Computed properties of CaIr2SiPb (I4mm)

CaIr2SiPb was modelled from CaIr2SiGe (I4mm; itself a constructed crystal) by replacing Ge by Pb.

How was it computed?
The geometry is from r2SCAN (our DFT code, 500 eV cutoff) under symmetry constraints. Values from the hybrid HSE06 (our DFT code), PBEsol (our DFT code) and the machine-learned potential PET-OMAD-S follow a separate relaxation.

Computing times, on virtual CPUs of a shared AMD EPYC server
Method | k-points | One run
r2SCAN (our DFT code) | 9×9×9 | 83 s on 1 CPU
r2SCAN (VASP) | 9×9×9 | not given
PBEsol (our DFT code) | 9×9×9 | 38 s on 1 CPU
LAK (VASP) | 9×9×9 | not given
HSE12s (our DFT code) | 7×7×7 | 84 s on 4 CPUs
HSE06 (our DFT code) | 7×7×7 | 47 s on 4 CPUs
PET-OMAD-S | n/a | under 1 s on 1 CPU
One run is the wall time to compute the 5-atom cell from scratch, at fixed geometry with those k-points, plus any analysis of its bands, orbitals and charges, which differs between methods.

HSE06 tends to make a metal's bands too wide and its moments too large, so a GGA is often nearer to measurement. The density of states is a broadened average over interpolated bands, and can be 20% or more from the value at the Fermi level itself.

What does the calculation predict?
Property | r2SCAN | HSE06 | PBEsol | PET-OMAD-S
Formation energy (eV/atom) | −0.573 | −0.603 | −0.482 | −0.465
Volume per atom (Å³) | 19.85 | 19.66 | 19.49 | 19.55
Bulk modulus (GPa) | n/a | 103 | 103 | 100
Density of states at E_F (states/eV per atom) | 0.27 | 0.21 | 0.31 | n/a
Shear modulus (GPa) | n/a | 62 | 55 | 48
Debye temperature from elasticity (K) | n/a | 289 | 272 | 254
Highest phonon at Γ (cm⁻¹) | 390 | 392 | 393 | 389

It has no band gap in r2SCAN. It has none in HSE12s or HSE06 either.

What is known of its stability?
At 0 K, r2SCAN finds no imaginary vibration at the zone centre.

Where are the atoms?
Tetragonal, I4mm (No. 107), with a = 4.203 Å, c = 11.233 Å
Si 2a (0, 0, 0.3625)
Ca 2a (0, 0, 0.9807)
Pb 2a (0, 0, 0.6167)
Ir 4b (0, 1/2, 0.2721)